Relaxed structures: P-4m2 HgCdTe2(100) [zincblende (110)] on P63/mmc Zr2N2S(0001)

3 cells of HgCdTe2(100) on 8 of Zr2N2S(0001), with [001] along [1-100]; the film is strained by +4.5% and −4.6% in the plane and +0.6% along its normal. The learned potential PET-MAD placed the film on the substrate, for up to three pairs of terminations. DFT then relaxed up to 6 Å on each side of the interface, with the rest of the substrate held and the rest of the film rigid, and the same atoms of each slab alone.

The interface (15 Cd, 15 Hg, 64 N, 32 S, 30 Te and 64 Zr atoms), relaxed in r2SCAN+rVV10:
220
Lattice="0 6.2557 0 -14.4469 0 0 0 0 61.44" pbc="T T F"
N -12.639 1.052 6.895
N -9.027 1.052 6.895
N -5.415 1.052 6.895
N -1.803 1.052 6.895
N -14.444 4.18 6.895
N -10.833 4.18 6.895
N -7.221 4.18 6.895
N -3.609 4.18 6.895
Zr -14.445 2.092 7.434
Zr -10.833 2.092 7.434
Zr -7.221 2.092 7.434
Zr -3.609 2.092 7.434
Zr -12.639 5.22 7.434
Zr -9.027 5.22 7.434
Zr -5.415 5.22 7.434
Zr -1.804 5.22 7.434
S -10.835 0.002 9.307
S -7.223 0.002 9.307
S -3.611 0.002 9.307
S 0 0.002 9.307
S -12.641 3.13 9.307
S -9.029 3.13 9.307
S -5.417 3.13 9.307
S -1.806 3.13 9.307
Zr -10.838 2.085 11.203
Zr -7.226 2.085 11.203
Zr -3.615 2.085 11.203
Zr -0.003 2.085 11.203
Zr -12.644 5.213 11.203
Zr -9.032 5.213 11.203
Zr -5.42 5.213 11.203
Zr -1.809 5.213 11.203
N -12.641 1.043 11.638
N -9.029 1.043 11.638
N -5.418 1.043 11.638
N -1.806 1.043 11.638
N -10.835 4.17 11.638
N -7.223 4.17 11.638
N -3.612 4.17 11.638
N 0 4.17 11.638
N -10.835 2.085 13.38
N -7.223 2.085 13.38
N -3.612 2.085 13.38
N 0 2.085 13.38
N -12.641 5.213 13.38
N -9.029 5.213 13.38
N -5.418 5.213 13.38
N -1.806 5.213 13.38
Zr -12.641 1.043 13.825
Zr -9.029 1.043 13.825
Zr -5.418 1.043 13.825
Zr -1.806 1.043 13.825
Zr -10.835 4.17 13.825
Zr -7.223 4.17 13.825
Zr -3.612 4.17 13.825
Zr 0 4.17 13.825
S -10.835 0 15.72
S -7.223 0 15.72
S -3.612 0 15.72
S 0 0 15.72
S -12.641 3.128 15.72
S -9.029 3.128 15.72
S -5.418 3.128 15.72
S -1.806 3.128 15.72
Zr -12.641 1.043 17.614
Zr -9.029 1.043 17.614
Zr -5.418 1.043 17.614
Zr -1.806 1.043 17.614
Zr -10.835 4.17 17.614
Zr -7.223 4.17 17.614
Zr -3.612 4.17 17.614
Zr 0 4.17 17.614
N -10.835 2.085 18.059
N -7.223 2.085 18.059
N -3.612 2.085 18.059
N 0 2.085 18.059
N -12.641 5.213 18.059
N -9.029 5.213 18.059
N -5.418 5.213 18.059
N -1.806 5.213 18.059
N -12.641 1.043 19.801
N -9.029 1.043 19.801
N -5.418 1.043 19.801
N -1.806 1.043 19.801
N -10.835 4.17 19.801
N -7.223 4.17 19.801
N -3.612 4.17 19.801
N 0 4.17 19.801
Zr -10.835 2.085 20.246
Zr -7.223 2.085 20.246
Zr -3.612 2.085 20.246
Zr 0 2.085 20.246
Zr -12.641 5.213 20.246
Zr -9.029 5.213 20.246
Zr -5.418 5.213 20.246
Zr -1.806 5.213 20.246
S -10.835 0 22.141
S -7.223 0 22.141
S -3.612 0 22.141
S 0 0 22.141
S -12.641 3.128 22.141
S -9.029 3.128 22.141
S -5.418 3.128 22.141
S -1.806 3.128 22.141
Zr -10.835 2.085 24.035
Zr -7.223 2.085 24.035
Zr -3.612 2.085 24.035
Zr 0 2.085 24.035
Zr -12.641 5.213 24.035
Zr -9.029 5.213 24.035
Zr -5.418 5.213 24.035
Zr -1.806 5.213 24.035
N -12.641 1.043 24.48
N -9.029 1.043 24.48
N -5.418 1.043 24.48
N -1.806 1.043 24.48
N -10.835 4.17 24.48
N -7.223 4.17 24.48
N -3.612 4.17 24.48
N 0 4.17 24.48
N -10.839 2.092 26.218
N -7.226 2.084 26.219
N -3.609 2.082 26.221
N 0.001 2.089 26.218
N -12.643 5.209 26.221
N -9.032 5.211 26.216
N -5.418 5.212 26.216
N -1.805 5.211 26.218
Zr -12.644 1.043 26.654
Zr -9.028 1.043 26.656
Zr -5.418 1.043 26.665
Zr -1.807 1.042 26.661
Zr -10.832 4.173 26.654
Zr -7.218 4.168 26.673
Zr -3.616 4.166 26.676
Zr -0.008 4.171 26.665
S -10.835 0.035 28.523
S -0.002 0.013 28.543
S -7.234 6.222 28.535
S -3.612 6.209 28.534
S -12.658 3.129 28.584
S -9.035 3.139 28.57
S -5.423 3.125 28.562
S -1.793 3.136 28.583
Zr -9 1.03 30.374
Zr -5.427 0.969 30.361
Zr -1.849 0.996 30.365
Zr -12.652 1.076 30.4
Zr -10.835 4.25 30.392
Zr -14.44 4.219 30.51
Zr -7.233 4.138 30.577
Zr -3.622 4.119 30.57
N -12.612 5.348 30.806
N -7.197 1.99 30.918
N -3.643 1.974 30.891
N -1.75 5.217 30.942
N -9.101 5.26 30.902
N -10.796 2.096 31.035
N -5.433 5.168 30.956
N -0.086 2.04 31.063
Cd -10.527 2.38 33.344
Cd -0.656 2.223 33.377
Te -3.213 3.605 33.544
Te -7.941 3.7 33.554
Te -12.902 3.906 33.617
Cd -5.611 2.388 34.223
Te -10.482 0.743 35.693
Te -0.796 0.679 35.749
Hg -8.223 5.347 35.812
Hg -3.045 5.273 35.771
Te -5.617 0.344 36.019
Hg -12.847 5.446 35.956
Cd -10.447 2.206 38.15
Cd -5.631 2.206 38.15
Cd -0.816 2.206 38.15
Te -12.854 3.713 38.15
Te -8.039 3.713 38.15
Te -3.223 3.713 38.15
Te -10.447 0.598 40.468
Te -5.631 0.598 40.468
Te -0.816 0.598 40.468
Hg -12.855 5.331 40.469
Hg -8.039 5.331 40.469
Hg -3.224 5.331 40.469
Cd -10.447 2.206 42.786
Cd -5.631 2.206 42.786
Cd -0.816 2.206 42.786
Te -12.854 3.713 42.786
Te -8.039 3.713 42.786
Te -3.223 3.713 42.786
Te -10.447 0.598 45.104
Te -5.631 0.598 45.104
Te -0.816 0.598 45.104
Hg -12.855 5.331 45.104
Hg -8.039 5.331 45.104
Hg -3.224 5.331 45.104
Cd -10.447 2.206 47.421
Cd -5.631 2.206 47.421
Cd -0.816 2.206 47.421
Te -12.854 3.713 47.422
Te -8.039 3.713 47.422
Te -3.223 3.713 47.422
Te -10.447 0.598 49.739
Te -5.631 0.598 49.739
Te -0.816 0.598 49.739
Hg -12.855 5.331 49.74
Hg -8.039 5.331 49.74
Hg -3.224 5.331 49.74
Cd -10.445 2.137 52.129
Cd -5.63 2.137 52.129
Cd -0.814 2.137 52.129
Te -12.853 3.67 52.053
Te -8.037 3.67 52.053
Te -3.221 3.67 52.053
Hg -12.846 5.801 53.858
Hg -8.03 5.801 53.858
Hg -3.215 5.801 53.858
Te -10.441 0.762 54.601
Te -5.625 0.762 54.601
Te -0.809 0.762 54.601

The strained slab of P-4m2 HgCdTe2(100) [zincblende (110)] alone (15 Cd, 15 Hg and 30 Te atoms), relaxed in r2SCAN+rVV10:
60
Lattice="0 6.2557 0 -14.4469 0 0 0 0 34.56" pbc="T T F"
Te -12.887 3.88 6.613
Te -8.07 3.881 6.613
Te -3.255 3.881 6.612
Cd -10.481 2.654 7.395
Cd -5.666 2.655 7.395
Cd -0.85 2.655 7.393
Hg -12.879 5.221 9.074
Hg -8.066 5.224 9.073
Hg -3.248 5.222 9.074
Te -10.474 0.549 9.213
Te -5.658 0.548 9.213
Te -0.843 0.548 9.212
Cd -10.476 2.208 11.496
Cd -5.66 2.208 11.496
Cd -0.845 2.208 11.496
Te -12.883 3.715 11.497
Te -8.068 3.715 11.497
Te -3.252 3.715 11.497
Te -10.476 0.6 13.814
Te -5.66 0.6 13.814
Te -0.845 0.6 13.814
Hg -12.884 5.333 13.815
Hg -8.068 5.333 13.815
Hg -3.252 5.333 13.815
Cd -10.476 2.208 16.132
Cd -5.66 2.208 16.132
Cd -0.845 2.208 16.132
Te -12.883 3.715 16.133
Te -8.068 3.715 16.133
Te -3.252 3.715 16.133
Te -10.476 0.6 18.45
Te -5.66 0.6 18.45
Te -0.845 0.6 18.45
Hg -12.884 5.333 18.451
Hg -8.068 5.333 18.451
Hg -3.252 5.333 18.451
Cd -10.476 2.208 20.768
Cd -5.66 2.208 20.768
Cd -0.845 2.208 20.768
Te -12.883 3.715 20.768
Te -8.068 3.715 20.768
Te -3.252 3.715 20.768
Te -10.476 0.6 23.086
Te -5.66 0.6 23.086
Te -0.845 0.6 23.086
Hg -12.884 5.333 23.087
Hg -8.068 5.333 23.087
Hg -3.252 5.333 23.087
Te -12.882 3.672 25.4
Te -8.066 3.672 25.4
Te -3.25 3.672 25.4
Cd -10.474 2.139 25.475
Cd -5.658 2.139 25.475
Cd -0.843 2.139 25.475
Hg -12.875 5.803 27.204
Hg -8.059 5.803 27.204
Hg -3.244 5.803 27.204
Te -10.47 0.764 27.948
Te -5.654 0.764 27.948
Te -0.838 0.764 27.948

The interface (15 Cd, 15 Hg, 64 N, 32 S, 30 Te and 64 Zr atoms), relaxed in r2SCAN+rVV10:
220
Lattice="0 6.2557 0 -14.4469 0 0 0 0 61.44" pbc="T T F"
N -12.639 1.052 6.829
N -9.027 1.052 6.829
N -5.415 1.052 6.829
N -1.803 1.052 6.829
N -14.444 4.18 6.829
N -10.833 4.18 6.829
N -7.221 4.18 6.829
N -3.609 4.18 6.829
Zr -14.445 2.092 7.367
Zr -10.833 2.092 7.367
Zr -7.221 2.092 7.367
Zr -3.609 2.092 7.367
Zr -12.639 5.22 7.367
Zr -9.027 5.22 7.367
Zr -5.415 5.22 7.367
Zr -1.804 5.22 7.367
S -10.835 0.002 9.241
S -7.223 0.002 9.241
S -3.611 0.002 9.241
S 0 0.002 9.241
S -12.641 3.13 9.241
S -9.029 3.13 9.241
S -5.417 3.13 9.241
S -1.806 3.13 9.241
Zr -10.838 2.085 11.137
Zr -7.226 2.085 11.137
Zr -3.615 2.085 11.137
Zr -0.003 2.085 11.137
Zr -12.644 5.213 11.137
Zr -9.032 5.213 11.137
Zr -5.42 5.213 11.137
Zr -1.809 5.213 11.137
N -12.641 1.043 11.572
N -9.029 1.043 11.572
N -5.418 1.043 11.572
N -1.806 1.043 11.572
N -10.835 4.17 11.572
N -7.223 4.17 11.572
N -3.612 4.17 11.572
N 0 4.17 11.572
N -10.835 2.085 13.313
N -7.223 2.085 13.313
N -3.612 2.085 13.313
N 0 2.085 13.313
N -12.641 5.213 13.313
N -9.029 5.213 13.313
N -5.418 5.213 13.313
N -1.806 5.213 13.313
Zr -12.641 1.043 13.758
Zr -9.029 1.043 13.758
Zr -5.418 1.043 13.758
Zr -1.806 1.043 13.758
Zr -10.835 4.17 13.758
Zr -7.223 4.17 13.758
Zr -3.612 4.17 13.758
Zr 0 4.17 13.758
S -10.835 0 15.653
S -7.223 0 15.653
S -3.612 0 15.653
S 0 0 15.653
S -12.641 3.128 15.653
S -9.029 3.128 15.653
S -5.418 3.128 15.653
S -1.806 3.128 15.653
Zr -12.641 1.043 17.548
Zr -9.029 1.043 17.548
Zr -5.418 1.043 17.548
Zr -1.806 1.043 17.548
Zr -10.835 4.17 17.548
Zr -7.223 4.17 17.548
Zr -3.612 4.17 17.548
Zr 0 4.17 17.548
N -10.835 2.085 17.993
N -7.223 2.085 17.993
N -3.612 2.085 17.993
N 0 2.085 17.993
N -12.641 5.213 17.993
N -9.029 5.213 17.993
N -5.418 5.213 17.993
N -1.806 5.213 17.993
N -12.641 1.043 19.734
N -9.029 1.043 19.734
N -5.418 1.043 19.734
N -1.806 1.043 19.734
N -10.835 4.17 19.734
N -7.223 4.17 19.734
N -3.612 4.17 19.734
N 0 4.17 19.734
Zr -10.835 2.085 20.179
Zr -7.223 2.085 20.179
Zr -3.612 2.085 20.179
Zr 0 2.085 20.179
Zr -12.641 5.213 20.179
Zr -9.029 5.213 20.179
Zr -5.418 5.213 20.179
Zr -1.806 5.213 20.179
S -10.835 0 22.074
S -7.223 0 22.074
S -3.612 0 22.074
S 0 0 22.074
S -12.641 3.128 22.074
S -9.029 3.128 22.074
S -5.418 3.128 22.074
S -1.806 3.128 22.074
Zr -10.835 2.085 23.969
Zr -7.223 2.085 23.969
Zr -3.612 2.085 23.969
Zr 0 2.085 23.969
Zr -12.641 5.213 23.969
Zr -9.029 5.213 23.969
Zr -5.418 5.213 23.969
Zr -1.806 5.213 23.969
N -12.641 1.043 24.414
N -9.029 1.043 24.414
N -5.418 1.043 24.414
N -1.806 1.043 24.414
N -10.835 4.17 24.414
N -7.223 4.17 24.414
N -3.612 4.17 24.414
N 0 4.17 24.414
N -5.418 5.218 26.148
N -10.835 2.084 26.152
N -7.224 2.084 26.15
N -3.611 2.083 26.15
N 0 2.084 26.152
N -12.641 5.21 26.157
N -9.03 5.213 26.153
N -1.805 5.213 26.153
Zr -12.641 1.04 26.606
Zr -9.035 1.042 26.601
Zr -5.418 1.043 26.582
Zr -1.8 1.042 26.601
Zr -10.837 4.17 26.597
Zr -7.226 4.171 26.585
Zr -3.609 4.171 26.585
Zr 0.001 4.17 26.597
S -10.829 0.003 28.508
S -7.23 0.007 28.495
S -3.606 0.007 28.495
S -0.006 0.003 28.508
S -12.641 3.088 28.482
S -9.027 3.109 28.481
S -1.809 3.109 28.48
S -5.418 3.164 28.454
Zr -5.418 1.138 30.284
Zr -14.441 4.122 30.322
Zr -10.841 4.122 30.322
Zr -7.262 4.178 30.313
Zr -3.573 4.178 30.313
Zr -12.641 0.994 30.462
Zr -9.025 1.033 30.475
Zr -1.811 1.033 30.475
N -7.167 2.159 30.81
N -3.668 2.159 30.81
N -12.641 5.126 30.848
N -10.808 2.059 30.896
N -0.028 2.059 30.895
N -9.058 5.151 30.876
N -5.418 5.242 30.94
N -1.778 5.151 30.876
Hg -5.418 5.443 33.263
Te -7.977 0.666 33.507
Te -2.859 0.666 33.507
Te -12.642 0.647 33.561
Hg -10.277 5.635 34.229
Hg -0.559 5.634 34.23
Te -5.42 3.88 35.675
Cd -7.674 2.183 35.822
Cd -3.168 2.182 35.822
Cd -12.644 2.209 35.871
Te -10.19 3.549 36.018
Te -0.651 3.549 36.019
Te -12.644 0.606 38.191
Te -7.828 0.606 38.191
Te -3.012 0.606 38.191
Hg -10.236 5.338 38.192
Hg -5.42 5.338 38.192
Hg -0.605 5.338 38.192
Cd -12.644 2.214 40.509
Cd -7.828 2.214 40.509
Cd -3.013 2.214 40.509
Te -10.236 3.721 40.51
Te -5.42 3.721 40.51
Te -0.604 3.721 40.51
Te -12.644 0.606 42.827
Te -7.828 0.606 42.827
Te -3.012 0.606 42.827
Hg -10.236 5.338 42.828
Hg -5.42 5.338 42.828
Hg -0.605 5.338 42.828
Cd -12.644 2.214 45.145
Cd -7.828 2.214 45.145
Cd -3.013 2.214 45.145
Te -10.236 3.721 45.146
Te -5.42 3.721 45.146
Te -0.604 3.721 45.146
Te -12.644 0.606 47.463
Te -7.828 0.606 47.463
Te -3.012 0.606 47.463
Hg -10.236 5.338 47.464
Hg -5.42 5.338 47.464
Hg -0.605 5.338 47.464
Cd -12.644 2.214 49.781
Cd -7.828 2.214 49.781
Cd -3.013 2.214 49.781
Te -10.236 3.721 49.781
Te -5.42 3.721 49.781
Te -0.604 3.721 49.781
Te -12.645 0.559 52.063
Te -7.829 0.559 52.063
Te -3.014 0.559 52.063
Hg -10.235 5.236 52.201
Hg -5.419 5.236 52.201
Hg -0.603 5.236 52.201
Cd -12.635 2.658 53.889
Cd -7.819 2.658 53.889
Cd -3.003 2.658 53.889
Te -10.226 3.894 54.661
Te -5.41 3.894 54.661
Te -0.595 3.894 54.661

The strained slab of P-4m2 HgCdTe2(100) [zincblende (110)] alone (15 Cd, 15 Hg and 30 Te atoms), relaxed in r2SCAN+rVV10:
60
Lattice="0 6.2557 0 -14.4469 0 0 0 0 34.56" pbc="T T F"
Te -12.642 0.771 6.629
Te -7.826 0.771 6.629
Te -3.01 0.771 6.63
Hg -10.234 5.837 7.397
Hg -5.418 5.838 7.397
Hg -0.603 5.838 7.398
Cd -12.645 2.161 9.077
Cd -7.829 2.161 9.077
Cd -3.014 2.161 9.077
Te -10.237 3.689 9.185
Te -5.421 3.689 9.185
Te -0.605 3.689 9.185
Te -12.645 0.625 11.472
Te -7.829 0.625 11.472
Te -3.014 0.625 11.472
Hg -10.237 5.357 11.473
Hg -5.422 5.357 11.473
Hg -0.606 5.357 11.473
Cd -12.645 2.232 13.79
Cd -7.829 2.232 13.79
Cd -3.014 2.232 13.79
Te -10.237 3.74 13.79
Te -5.421 3.74 13.79
Te -0.606 3.74 13.79
Te -12.645 0.625 16.108
Te -7.829 0.625 16.108
Te -3.014 0.625 16.108
Hg -10.237 5.357 16.109
Hg -5.422 5.357 16.109
Hg -0.606 5.357 16.109
Cd -12.645 2.232 18.426
Cd -7.829 2.232 18.426
Cd -3.014 2.232 18.426
Te -10.237 3.74 18.426
Te -5.421 3.74 18.426
Te -0.606 3.74 18.426
Te -12.645 0.625 20.744
Te -7.829 0.625 20.744
Te -3.014 0.625 20.744
Hg -10.237 5.357 20.744
Hg -5.422 5.357 20.744
Hg -0.606 5.357 20.744
Cd -12.645 2.232 23.061
Cd -7.829 2.232 23.061
Cd -3.014 2.232 23.061
Te -10.237 3.74 23.062
Te -5.421 3.74 23.062
Te -0.606 3.74 23.062
Te -12.646 0.578 25.343
Te -7.831 0.578 25.343
Te -3.015 0.578 25.343
Hg -10.236 5.255 25.482
Hg -5.42 5.255 25.482
Hg -0.605 5.255 25.482
Cd -12.636 2.676 27.169
Cd -7.82 2.676 27.169
Cd -3.005 2.676 27.169
Te -10.227 3.913 27.941
Te -5.412 3.913 27.941
Te -0.596 3.913 27.941
